Relaxed structures: MgCd2Hg2Te5

In MgCd2Hg2Te5, one Te atom in 15 (next to 4 Hg) was replaced by Se, Sb or Bi. All runs used one cell of 30 atoms, in which the atoms and the lattice relaxed.

MgCd2Hg2Te5 (F222), relaxed in r2SCAN:
{"group": "F222", "cell": {"a": 6.552, "b": 6.553, "c": 32.649}, "sites": [["Cd", "8g", 0, 0, 0.4012], ["Hg", "8g", 0, 0, 0.1996], ["Mg", "4a", 0, 0, 0], ["Te", "4c", 0.25, 0.25, 0.25], ["Te", "8h", 0.25, 0.25, 0.0483], ["Te", "8h", 0.25, 0.25, 0.6489]]}

MgCd2Hg2Te5 (F222), relaxed in PBEsol:
{"group": "F222", "cell": {"a": 6.494, "b": 6.495, "c": 32.365}, "sites": [["Cd", "8g", 0, 0, 0.4009], ["Hg", "8g", 0, 0, 0.1997], ["Mg", "4a", 0, 0, 0], ["Te", "4c", 0.25, 0.25, 0.25], ["Te", "8h", 0.25, 0.25, 0.0489], ["Te", "8h", 0.25, 0.25, 0.6492]]}

MgCd2Hg2Te5 (F222), relaxed in HSE06:
{"group": "F222", "cell": {"a": 6.549, "b": 6.55, "c": 32.653}, "sites": [["Cd", "8g", 0, 0, 0.4011], ["Hg", "8g", 0, 0, 0.1997], ["Mg", "4a", 0, 0, 0], ["Te", "4c", 0.25, 0.25, 0.25], ["Te", "8h", 0.25, 0.25, 0.0483], ["Te", "8h", 0.25, 0.25, 0.6493]]}

MgCd2Hg2Te5 (F222), relaxed in PBE0+SOC:
{"group": "F222", "cell": {"a": 6.535, "b": 6.536, "c": 32.592}, "sites": [["Cd", "8g", 0, 0, 0.4007], ["Hg", "8g", 0, 0, 0.1999], ["Mg", "4a", 0, 0, 0], ["Te", "4c", 0.25, 0.25, 0.25], ["Te", "8h", 0.25, 0.25, 0.0486], ["Te", "8h", 0.25, 0.25, 0.6498]]}

Se substituting for Te (next to 4 Hg) in MgCd2Hg2Te5 (F222), 1 in 15, relaxed in r2SCAN:
{"group": "F222", "cell": {"a": 6.527, "b": 19.578, "c": 32.52}, "sites": [["Cd", "8h", 0.25, 0.25, 0.6498], ["Cd", "16k", 0.247, 0.083, 0.1505], ["Hg", "8h", 0.25, 0.25, 0.0505], ["Hg", "16k", 0.2407, 0.0801, 0.5478], ["Mg", "4c", 0.25, 0.25, 0.25], ["Mg", "8i", 0.25, 0.0835, 0.75], ["Se", "4b", 0, 0, 0.5], ["Te", "8f", 0, 0.1654, 0], ["Te", "8g", 0, 0, 0.0991], ["Te", "8g", 0, 0, 0.2987], ["Te", "16k", 0.0004, 0.1651, 0.6], ["Te", "16k", 0.0007, 0.167, 0.7987]]}

Se substituting for Te (next to 4 Hg) in MgCd2Hg2Te5 (F222), 1 in 15, relaxed in PBEsol:
{"group": "F222", "cell": {"a": 6.47, "b": 19.404, "c": 32.237}, "sites": [["Cd", "8h", 0.25, 0.25, 0.1494], ["Cd", "16k", 0.2469, 0.083, 0.6502], ["Hg", "8h", 0.25, 0.25, 0.5504], ["Hg", "16k", 0.2405, 0.0801, 0.0478], ["Mg", "4d", 0.25, 0.25, 0.75], ["Mg", "8i", 0.25, 0.0835, 0.25], ["Se", "4a", 0, 0, 0], ["Te", "8f", 0, 0.1654, 0.5], ["Te", "8g", 0, 0, 0.2007], ["Te", "8g", 0, 0, 0.4011], ["Te", "16k", 0.0002, 0.1651, 0.0998], ["Te", "16k", 0.0009, 0.1671, 0.2994]]}

Se substituting for Te (next to 4 Hg) in MgCd2Hg2Te5 (F222), 1 in 15, relaxed in HSE06:
{"group": "F222", "cell": {"a": 6.524, "b": 19.566, "c": 32.531}, "sites": [["Cd", "8h", 0.25, 0.25, 0.6497], ["Cd", "16k", 0.2472, 0.0831, 0.1504], ["Hg", "8h", 0.25, 0.25, 0.0503], ["Hg", "16k", 0.2408, 0.0801, 0.5478], ["Mg", "4c", 0.25, 0.25, 0.25], ["Mg", "8i", 0.25, 0.0835, 0.75], ["Se", "4b", 0, 0, 0.5], ["Te", "8f", 0, 0.1653, 0], ["Te", "8g", 0, 0, 0.0989], ["Te", "8g", 0, 0, 0.2988], ["Te", "16k", 0.0002, 0.1652, 0.5997], ["Te", "16k", 0.0007, 0.167, 0.7988]]}

Se substituting for Te (next to 4 Hg) in MgCd2Hg2Te5 (F222), 1 in 15, relaxed in PBE0+SOC:
{"group": "F222", "cell": {"a": 6.509, "b": 19.523, "c": 32.471}, "sites": [["Cd", "8h", 0.25, 0.25, 0.1493], ["Cd", "16k", 0.2471, 0.0831, 0.65], ["Hg", "8h", 0.25, 0.25, 0.5501], ["Hg", "16k", 0.2407, 0.0802, 0.0476], ["Mg", "4d", 0.25, 0.25, 0.75], ["Mg", "8i", 0.25, 0.0835, 0.25], ["Se", "4a", 0, 0, 0], ["Te", "8f", 0, 0.1653, 0.5], ["Te", "8g", 0, 0, 0.201], ["Te", "8g", 0, 0, 0.4016], ["Te", "16k", 0.0002, 0.1652, 0.0992], ["Te", "16k", 0.0007, 0.167, 0.299]]}

Sb substituting for Te (next to 4 Hg) in MgCd2Hg2Te5 (F222), 1 in 15, relaxed in r2SCAN:
{"group": "F222", "cell": {"a": 6.508, "b": 19.539, "c": 32.977}, "sites": [["Cd", "8h", 0.25, 0.25, 0.152], ["Cd", "16k", 0.2492, 0.0839, 0.8491], ["Hg", "8h", 0.25, 0.25, 0.5505], ["Hg", "16k", 0.2412, 0.0796, 0.049], ["Mg", "4d", 0.25, 0.25, 0.75], ["Mg", "8i", 0.25, 0.0827, 0.25], ["Sb", "4a", 0, 0, 0], ["Te", "8f", 0, 0.1663, 0.5], ["Te", "8g", 0, 0, 0.2015], ["Te", "8g", 0, 0, 0.3987], ["Te", "16k", 0.0005, 0.1663, 0.7019], ["Te", "16k", 0.0029, 0.1671, 0.101]]}

Sb substituting for Te (next to 4 Hg) in MgCd2Hg2Te5 (F222), 1 in 15, relaxed in PBEsol:
{"group": "F222", "cell": {"a": 6.453, "b": 19.36, "c": 32.675}, "sites": [["Cd", "8h", 0.25, 0.25, 0.1516], ["Cd", "16k", 0.249, 0.0839, 0.8495], ["Hg", "8h", 0.25, 0.25, 0.5503], ["Hg", "16k", 0.2425, 0.0801, 0.0491], ["Mg", "4d", 0.25, 0.25, 0.75], ["Mg", "8i", 0.25, 0.0826, 0.25], ["Sb", "4a", 0, 0, 0], ["Te", "8f", 0, 0.1662, 0.5], ["Te", "8g", 0, 0, 0.2008], ["Te", "8g", 0, 0, 0.399], ["Te", "16k", 0.0005, 0.1663, 0.7013], ["Te", "16k", 0.003, 0.1672, 0.1007]]}

Sb substituting for Te (next to 4 Hg) in MgCd2Hg2Te5 (F222), 1 in 15, relaxed in HSE06:
{"group": "F222", "cell": {"a": 6.508, "b": 19.534, "c": 32.974}, "sites": [["Cd", "8h", 0.25, 0.25, 0.6518], ["Cd", "16k", 0.2495, 0.0838, 0.3491], ["Hg", "8h", 0.25, 0.25, 0.0504], ["Hg", "16k", 0.2414, 0.0799, 0.5492], ["Mg", "4c", 0.25, 0.25, 0.25], ["Mg", "8i", 0.25, 0.0827, 0.75], ["Sb", "4b", 0, 0, 0.5], ["Te", "8f", 0, 0.1663, 0], ["Te", "8g", 0, 0, 0.101], ["Te", "8g", 0, 0, 0.2986], ["Te", "16k", 0.0003, 0.1664, 0.2019], ["Te", "16k", 0.0023, 0.1672, 0.6007]]}

Bi substituting for Te (next to 4 Hg) in MgCd2Hg2Te5 (F222), 1 in 15, relaxed in r2SCAN:
{"group": "F222", "cell": {"a": 6.512, "b": 19.596, "c": 33.108}, "sites": [["Bi", "4a", 0, 0, 0], ["Cd", "8h", 0.25, 0.25, 0.1527], ["Cd", "16k", 0.2488, 0.084, 0.8486], ["Hg", "8h", 0.25, 0.25, 0.55], ["Hg", "16k", 0.2446, 0.0821, 0.0512], ["Mg", "4d", 0.25, 0.25, 0.75], ["Mg", "8i", 0.25, 0.0825, 0.25], ["Te", "8f", 0, 0.1662, 0.5], ["Te", "8g", 0, 0, 0.2016], ["Te", "8g", 0, 0, 0.3978], ["Te", "16k", 0.0005, 0.1662, 0.7023], ["Te", "16k", 0.0005, 0.1684, 0.1018]]}

Bi substituting for Te (next to 4 Hg) in MgCd2Hg2Te5 (F222), 1 in 15, relaxed in PBEsol:
{"group": "F222", "cell": {"a": 6.462, "b": 19.413, "c": 32.778}, "sites": [["Bi", "4a", 0, 0, 0], ["Cd", "8h", 0.25, 0.25, 0.1523], ["Cd", "16k", 0.2483, 0.0841, 0.849], ["Hg", "8h", 0.25, 0.25, 0.5501], ["Hg", "16k", 0.2472, 0.0825, 0.0511], ["Mg", "4d", 0.25, 0.25, 0.75], ["Mg", "8i", 0.25, 0.0825, 0.25], ["Te", "8f", 0, 0.1663, 0.5], ["Te", "8g", 0, 0, 0.201], ["Te", "8g", 0, 0, 0.398], ["Te", "16k", 0.0005, 0.1661, 0.7016], ["Te", "16k", 0.001, 0.1682, 0.1014]]}

Bi substituting for Te (next to 4 Hg) in MgCd2Hg2Te5 (F222), 1 in 15, relaxed in HSE06:
{"group": "F222", "cell": {"a": 6.514, "b": 19.588, "c": 33.087}, "sites": [["Bi", "4b", 0, 0, 0.5], ["Cd", "8h", 0.25, 0.25, 0.6525], ["Cd", "16k", 0.2489, 0.084, 0.3486], ["Hg", "8h", 0.25, 0.25, 0.0501], ["Hg", "16k", 0.2456, 0.0823, 0.5512], ["Mg", "4c", 0.25, 0.25, 0.25], ["Mg", "8i", 0.25, 0.0826, 0.75], ["Te", "8f", 0, 0.1663, 0], ["Te", "8g", 0, 0, 0.1019], ["Te", "8g", 0, 0, 0.2984], ["Te", "16k", 0.0003, 0.1682, 0.6014], ["Te", "16k", 0.0003, 0.1663, 0.2022]]}
